Relaxed surfaces of CoNi3Si4 (P21/m)

Miller indices refer to the conventional cell with roughly a = 5.3 Å, b = 3.2 Å, c = 11.5 Å, beta = 90.1°. A slab's termination, or an adsorbate's site, needn't be the most stable one. Unless it was free, the lattice is the bulk crystal's, which may come from another functional.

A (012) slab with H added as an adsorbate (Co16HNi48Si64), relaxed in r2SCAN with the first 64 atoms held:
129
Lattice="10.2467 0 0 -0.0324 13.0484 0 0 0 24.3821" pbc="T T F"
Si 0.884 8.813 5.932
Si 6.007 8.813 5.932
Si 0.871 2.274 6.032
Si 5.995 2.274 6.032
Si 1.624 5.515 5.988
Si 6.747 5.515 5.988
Si 1.632 12.086 5.994
Si 6.755 12.086 5.994
Co 0.021 0.332 6.69
Co 5.144 0.332 6.69
Ni 2.581 3.589 6.659
Ni 7.704 3.589 6.659
Ni -0.012 6.871 6.666
Ni 5.112 6.871 6.666
Ni 2.544 10.121 6.693
Ni 7.668 10.121 6.693
Ni 2.514 0.949 6.899
Ni 7.638 0.949 6.899
Co 0.076 4.2 6.919
Co 5.199 4.2 6.919
Ni 2.485 7.471 6.895
Ni 7.608 7.471 6.895
Ni 0.046 10.732 6.89
Ni 5.17 10.732 6.89
Si 4.182 2.267 7.592
Si 9.305 2.267 7.592
Si 3.519 5.52 7.556
Si 8.643 5.52 7.556
Si 4.175 8.805 7.571
Si 9.298 8.805 7.571
Si 3.509 12.078 7.599
Si 8.633 12.078 7.599
Si 0.914 0.84 8.649
Si 6.038 0.84 8.649
Si 1.59 4.071 8.626
Si 6.713 4.071 8.626
Si 0.93 7.352 8.645
Si 6.053 7.352 8.645
Si 1.588 10.631 8.663
Si 6.712 10.631 8.663
Co 5.073 11.964 9.34
Co 10.196 11.964 9.34
Ni 2.596 2.144 9.405
Ni 7.719 2.144 9.405
Ni 5.069 5.416 9.38
Ni 10.193 5.416 9.38
Ni 2.59 8.689 9.366
Ni 7.713 8.689 9.366
Co 0.016 2.743 9.638
Co 5.139 2.743 9.638
Ni 2.524 5.977 9.663
Ni 7.647 5.977 9.663
Ni 0.013 9.234 9.683
Ni 5.136 9.234 9.683
Ni 2.517 12.513 9.693
Ni 7.64 12.513 9.693
Si 4.248 0.801 10.466
Si 9.372 0.801 10.466
Si 3.487 4.028 10.455
Si 8.61 4.028 10.455
Si 4.163 7.311 10.462
Si 9.286 7.311 10.462
Si 3.555 10.616 10.473
Si 8.679 10.616 10.473
Si 1.532 2.432 11.415
Si 6.658 2.432 11.408
Si 0.929 5.726 11.423
Si 6.049 5.728 11.423
Si 1.604 9.022 11.43
Si 6.723 9.029 11.424
Si 0.84 12.247 11.418
Si 5.964 12.25 11.414
Ni 2.574 0.533 12.187
Ni 7.697 0.531 12.18
Ni 5.076 3.811 12.213
Ni 10.199 3.812 12.232
Ni 2.568 7.07 12.216
Ni 7.684 7.08 12.197
Co 5.075 10.308 12.242
Co 10.197 10.302 12.245
Co 0.017 1.081 12.546
Co 5.142 1.084 12.543
Ni 2.499 4.355 12.518
Ni 7.619 4.357 12.51
Ni 0.018 7.625 12.504
Ni 5.149 7.625 12.502
Ni 2.496 10.903 12.478
Ni 7.619 10.905 12.477
Si 3.499 2.412 13.22
Si 8.618 2.409 13.216
Si 4.161 5.692 13.245
Si 9.262 5.703 13.227
Si 4.177 12.208 13.234
Si 9.296 12.208 13.238
Si 3.51 8.977 13.259
Si 8.622 8.98 13.255
Si 1.582 0.962 14.283
Si 6.714 0.975 14.284
Si 6.068 4.248 14.33
Si 1.583 7.538 14.32
Si 6.707 7.506 14.329
Si 0.908 10.78 14.293
Si 6.038 10.777 14.29
Si 0.89 4.247 14.357
Ni 5.047 2.319 14.982
Ni 10.17 2.307 14.971
Ni 2.603 5.577 14.984
Ni 7.761 5.567 15.048
Co 5.024 8.842 14.966
Co 10.137 8.847 14.961
Ni 2.579 12.095 14.987
Ni 7.699 12.1 14.997
Ni 2.542 2.926 15.191
Ni 7.687 2.922 15.191
Ni 5.105 6.175 15.223
Ni 10.23 6.192 15.17
Ni 7.635 9.447 15.224
Ni 2.516 9.46 15.225
Co 5.075 12.716 15.188
Co 10.191 12.711 15.195
Si 4.228 10.771 15.848
Si 3.464 0.963 15.879
Si 8.592 0.979 15.887
Si 4.204 4.234 15.937
Si 3.471 7.532 15.896
Si 8.6 7.515 15.894
Si 9.341 10.77 15.853
Si 9.34 4.202 16.074
H 9.775 4.248 17.5

A (012) slab with H added as an adsorbate (Co16HNi48Si64), relaxed in r2SCAN with the first 64 atoms held:
129
Lattice="10.2467 0 0 -0.0324 13.0484 0 0 0 24.3821" pbc="T T F"
Si 0.884 8.813 5.932
Si 6.007 8.813 5.932
Si 0.871 2.274 6.032
Si 5.995 2.274 6.032
Si 1.624 5.515 5.988
Si 6.747 5.515 5.988
Si 1.632 12.086 5.994
Si 6.755 12.086 5.994
Co 0.021 0.332 6.69
Co 5.144 0.332 6.69
Ni 2.581 3.589 6.659
Ni 7.704 3.589 6.659
Ni -0.012 6.871 6.666
Ni 5.112 6.871 6.666
Ni 2.544 10.121 6.693
Ni 7.668 10.121 6.693
Ni 2.514 0.949 6.899
Ni 7.638 0.949 6.899
Co 0.076 4.2 6.919
Co 5.199 4.2 6.919
Ni 2.485 7.471 6.895
Ni 7.608 7.471 6.895
Ni 0.046 10.732 6.89
Ni 5.17 10.732 6.89
Si 4.182 2.267 7.592
Si 9.305 2.267 7.592
Si 3.519 5.52 7.556
Si 8.643 5.52 7.556
Si 4.175 8.805 7.571
Si 9.298 8.805 7.571
Si 3.509 12.078 7.599
Si 8.633 12.078 7.599
Si 0.914 0.84 8.649
Si 6.038 0.84 8.649
Si 1.59 4.071 8.626
Si 6.713 4.071 8.626
Si 0.93 7.352 8.645
Si 6.053 7.352 8.645
Si 1.588 10.631 8.663
Si 6.712 10.631 8.663
Co 5.073 11.964 9.34
Co 10.196 11.964 9.34
Ni 2.596 2.144 9.405
Ni 7.719 2.144 9.405
Ni 5.069 5.416 9.38
Ni 10.193 5.416 9.38
Ni 2.59 8.689 9.366
Ni 7.713 8.689 9.366
Co 0.016 2.743 9.638
Co 5.139 2.743 9.638
Ni 2.524 5.977 9.663
Ni 7.647 5.977 9.663
Ni 0.013 9.234 9.683
Ni 5.136 9.234 9.683
Ni 2.517 12.513 9.693
Ni 7.64 12.513 9.693
Si 4.248 0.801 10.466
Si 9.372 0.801 10.466
Si 3.487 4.028 10.455
Si 8.61 4.028 10.455
Si 4.163 7.311 10.462
Si 9.286 7.311 10.462
Si 3.555 10.616 10.473
Si 8.679 10.616 10.473
Si 1.532 2.428 11.407
Si 6.658 2.425 11.409
Si 0.928 5.741 11.426
Si 6.051 5.735 11.421
Si 1.6 9.022 11.433
Si 6.728 9.024 11.424
Si 0.84 12.243 11.415
Si 5.968 12.253 11.415
Ni 2.571 0.531 12.182
Ni 7.699 0.53 12.196
Ni 5.078 3.814 12.199
Ni 10.201 3.815 12.196
Ni 2.568 7.076 12.229
Ni 7.691 7.073 12.201
Co 5.074 10.305 12.227
Co 10.191 10.3 12.246
Co 0.018 1.08 12.545
Co 5.141 1.081 12.549
Ni 2.499 4.355 12.514
Ni 7.625 4.356 12.516
Ni 0.013 7.633 12.514
Ni 5.145 7.635 12.524
Ni 2.492 10.9 12.482
Ni 7.619 10.903 12.474
Si 3.5 2.412 13.221
Si 8.63 2.414 13.225
Si 4.159 5.689 13.24
Si 9.279 5.693 13.244
Si 4.165 12.208 13.226
Si 9.306 12.201 13.232
Si 3.504 8.988 13.269
Si 8.613 8.983 13.288
Si 6.031 10.788 14.243
Si 1.579 0.962 14.28
Si 6.708 0.977 14.283
Si 0.918 4.228 14.308
Si 6.041 4.225 14.313
Si 1.572 7.538 14.342
Si 6.714 7.487 14.296
Si 0.904 10.756 14.302
Ni 5.042 2.307 15
Ni 10.17 2.304 15.004
Ni 2.608 5.575 14.981
Ni 7.733 5.553 15.009
Co 10.115 8.834 14.997
Ni 2.568 12.092 14.976
Ni 7.694 12.095 14.967
Co 5.096 8.863 15.064
Ni 2.548 2.918 15.196
Ni 7.677 2.918 15.202
Ni -0.006 6.159 15.218
Ni 5.112 6.164 15.214
Ni 2.539 9.457 15.244
Co 5.074 12.712 15.181
Co 10.188 12.702 15.194
Ni 7.594 9.41 15.327
Si 8.582 0.949 15.894
Si 3.456 0.951 15.887
Si 3.482 7.522 15.896
Si 8.605 7.484 15.917
Si 4.214 10.801 15.854
Si 9.322 10.769 15.856
Si 4.207 4.232 15.957
Si 9.348 4.219 15.968
H 6.176 9.18 16.212

A (012) slab with CO added as an adsorbate (CCo16Ni48OSi64), relaxed in r2SCAN with the first 64 atoms held:
130
Lattice="10.2467 0 0 -0.0324 13.0484 0 0 0 24.3821" pbc="T T F"
Si 0.884 8.813 5.932
Si 6.007 8.813 5.932
Si 0.871 2.274 6.032
Si 5.995 2.274 6.032
Si 1.624 5.515 5.988
Si 6.747 5.515 5.988
Si 1.632 12.086 5.994
Si 6.755 12.086 5.994
Co 0.021 0.332 6.69
Co 5.144 0.332 6.69
Ni 2.581 3.589 6.659
Ni 7.704 3.589 6.659
Ni -0.012 6.871 6.666
Ni 5.112 6.871 6.666
Ni 2.544 10.121 6.693
Ni 7.668 10.121 6.693
Ni 2.514 0.949 6.899
Ni 7.638 0.949 6.899
Co 0.076 4.2 6.919
Co 5.199 4.2 6.919
Ni 2.485 7.471 6.895
Ni 7.608 7.471 6.895
Ni 0.046 10.732 6.89
Ni 5.17 10.732 6.89
Si 4.182 2.267 7.592
Si 9.305 2.267 7.592
Si 3.519 5.52 7.556
Si 8.643 5.52 7.556
Si 4.175 8.805 7.571
Si 9.298 8.805 7.571
Si 3.509 12.078 7.599
Si 8.633 12.078 7.599
Si 0.914 0.84 8.649
Si 6.038 0.84 8.649
Si 1.59 4.071 8.626
Si 6.713 4.071 8.626
Si 0.93 7.352 8.645
Si 6.053 7.352 8.645
Si 1.588 10.631 8.663
Si 6.712 10.631 8.663
Co 5.073 11.964 9.34
Co 10.196 11.964 9.34
Ni 2.596 2.144 9.405
Ni 7.719 2.144 9.405
Ni 5.069 5.416 9.38
Ni 10.193 5.416 9.38
Ni 2.59 8.689 9.366
Ni 7.713 8.689 9.366
Co 0.016 2.743 9.638
Co 5.139 2.743 9.638
Ni 2.524 5.977 9.663
Ni 7.647 5.977 9.663
Ni 0.013 9.234 9.683
Ni 5.136 9.234 9.683
Ni 2.517 12.513 9.693
Ni 7.64 12.513 9.693
Si 4.248 0.801 10.466
Si 9.372 0.801 10.466
Si 3.487 4.028 10.455
Si 8.61 4.028 10.455
Si 4.163 7.311 10.462
Si 9.286 7.311 10.462
Si 3.555 10.616 10.473
Si 8.679 10.616 10.473
Si 1.539 2.427 11.413
Si 6.67 2.442 11.407
Si 0.927 5.74 11.419
Si 6.052 5.736 11.422
Si 1.613 9.034 11.434
Si 6.728 9.028 11.429
Si 0.848 12.248 11.417
Si 5.967 12.265 11.42
Ni 2.586 0.529 12.194
Ni 7.698 0.534 12.188
Ni 5.077 3.814 12.207
Ni 10.205 3.817 12.199
Ni 2.568 7.076 12.218
Ni 7.688 7.074 12.222
Co 5.083 10.328 12.236
Co 10.2 10.305 12.24
Co 0.018 1.082 12.543
Co 5.144 1.111 12.523
Ni 2.5 4.365 12.505
Ni 7.624 4.36 12.518
Ni 0.021 7.633 12.497
Ni 5.146 7.634 12.501
Ni 2.514 10.916 12.493
Ni 7.615 10.908 12.479
Si 3.488 2.417 13.215
Si 8.625 2.415 13.207
Si 4.159 5.699 13.244
Si 9.283 5.699 13.245
Si 9.297 12.204 13.236
Si 3.515 8.988 13.261
Si 8.625 8.981 13.257
Si 4.21 12.231 13.285
Si 6.674 0.937 14.268
Si 1.581 0.952 14.265
Si 0.918 4.243 14.31
Si 6.031 4.235 14.319
Si 1.566 7.505 14.319
Si 6.695 7.515 14.334
Si 6.035 10.741 14.287
Si 0.909 10.774 14.283
Ni 5.03 2.294 14.964
Ni 10.181 2.314 14.965
Ni 2.608 5.561 14.987
Ni 7.728 5.564 14.991
Co 5.007 8.822 14.996
Co 10.14 8.836 14.96
Ni 2.594 12.087 14.981
Ni 7.69 12.082 14.995
Ni 2.543 2.923 15.196
Ni 7.664 2.92 15.172
Ni 5.102 6.161 15.228
Ni 10.222 6.166 15.23
Ni 2.485 9.424 15.224
Ni 7.64 9.444 15.232
Co 10.191 12.705 15.195
Co 5.11 12.682 15.474
Si 8.603 0.981 15.836
Si 4.168 10.709 15.836
Si 3.389 0.975 15.92
Si 9.328 4.219 15.95
Si 3.453 7.502 15.906
Si 8.593 7.524 15.908
Si 9.354 10.758 15.858
Si 4.207 4.216 15.979
C 5.735 12.808 17.106
O 6.125 12.871 18.185

A (012) slab with CO added as an adsorbate (CCo16Ni48OSi64), relaxed in r2SCAN with the first 64 atoms held:
130
Lattice="10.2467 0 0 -0.0324 13.0484 0 0 0 24.3821" pbc="T T F"
Si 0.884 8.813 5.932
Si 6.007 8.813 5.932
Si 0.871 2.274 6.032
Si 5.995 2.274 6.032
Si 1.624 5.515 5.988
Si 6.747 5.515 5.988
Si 1.632 12.086 5.994
Si 6.755 12.086 5.994
Co 0.021 0.332 6.69
Co 5.144 0.332 6.69
Ni 2.581 3.589 6.659
Ni 7.704 3.589 6.659
Ni -0.012 6.871 6.666
Ni 5.112 6.871 6.666
Ni 2.544 10.121 6.693
Ni 7.668 10.121 6.693
Ni 2.514 0.949 6.899
Ni 7.638 0.949 6.899
Co 0.076 4.2 6.919
Co 5.199 4.2 6.919
Ni 2.485 7.471 6.895
Ni 7.608 7.471 6.895
Ni 0.046 10.732 6.89
Ni 5.17 10.732 6.89
Si 4.182 2.267 7.592
Si 9.305 2.267 7.592
Si 3.519 5.52 7.556
Si 8.643 5.52 7.556
Si 4.175 8.805 7.571
Si 9.298 8.805 7.571
Si 3.509 12.078 7.599
Si 8.633 12.078 7.599
Si 0.914 0.84 8.649
Si 6.038 0.84 8.649
Si 1.59 4.071 8.626
Si 6.713 4.071 8.626
Si 0.93 7.352 8.645
Si 6.053 7.352 8.645
Si 1.588 10.631 8.663
Si 6.712 10.631 8.663
Co 5.073 11.964 9.34
Co 10.196 11.964 9.34
Ni 2.596 2.144 9.405
Ni 7.719 2.144 9.405
Ni 5.069 5.416 9.38
Ni 10.193 5.416 9.38
Ni 2.59 8.689 9.366
Ni 7.713 8.689 9.366
Co 0.016 2.743 9.638
Co 5.139 2.743 9.638
Ni 2.524 5.977 9.663
Ni 7.647 5.977 9.663
Ni 0.013 9.234 9.683
Ni 5.136 9.234 9.683
Ni 2.517 12.513 9.693
Ni 7.64 12.513 9.693
Si 4.248 0.801 10.466
Si 9.372 0.801 10.466
Si 3.487 4.028 10.455
Si 8.61 4.028 10.455
Si 4.163 7.311 10.462
Si 9.286 7.311 10.462
Si 3.555 10.616 10.473
Si 8.679 10.616 10.473
Si 1.535 2.429 11.408
Si 6.66 2.424 11.406
Si 0.937 5.737 11.423
Si 6.046 5.744 11.425
Si 1.61 9.035 11.43
Si 6.716 9.023 11.435
Si 5.959 12.238 11.419
Si 0.839 12.25 11.41
Ni 2.576 0.533 12.187
Ni 7.698 0.528 12.188
Ni 5.08 3.813 12.191
Ni 10.203 3.816 12.199
Ni 2.563 7.094 12.241
Ni 7.688 7.076 12.219
Co 10.2 10.3 12.243
Co 5.057 10.294 12.266
Co 0.02 1.082 12.545
Co 5.145 1.081 12.544
Ni 2.501 4.353 12.521
Ni 7.626 4.359 12.51
Ni 0.026 7.632 12.495
Ni 5.122 7.638 12.516
Ni 2.493 10.922 12.459
Ni 7.62 10.902 12.475
Si 3.51 2.412 13.222
Si 8.627 2.414 13.219
Si 4.162 5.69 13.235
Si 9.287 5.696 13.238
Si 4.177 12.206 13.233
Si 9.306 12.204 13.226
Si 3.459 9.01 13.343
Si 8.63 8.977 13.264
Si 1.589 0.974 14.276
Si 6.71 0.968 14.281
Si 0.915 4.236 14.317
Si 6.046 4.213 14.3
Si 1.564 7.504 14.327
Si 6.702 7.535 14.319
Si 0.944 10.756 14.268
Si 6.047 10.774 14.272
Ni 5.049 2.3 15.004
Ni 10.172 2.31 14.995
Ni 2.618 5.562 14.992
Ni 7.727 5.569 14.975
Co 5.004 8.848 14.976
Co 10.142 8.84 14.974
Ni 2.586 12.093 14.972
Ni 7.703 12.096 14.968
Ni 2.554 2.922 15.194
Ni 7.678 2.914 15.199
Ni 5.145 6.144 15.205
Ni 10.219 6.17 15.226
Ni 7.636 9.453 15.237
Co 5.074 12.714 15.192
Co 10.21 12.71 15.179
Ni 2.463 9.417 15.542
Si 9.336 10.784 15.814
Si 8.594 0.949 15.884
Si 3.456 0.952 15.898
Si 3.534 7.458 15.877
Si 8.581 7.521 15.916
Si 4.278 10.779 15.857
Si 4.229 4.215 15.969
Si 9.329 4.232 15.957
C 1.857 9.473 17.22
O 1.496 9.512 18.304
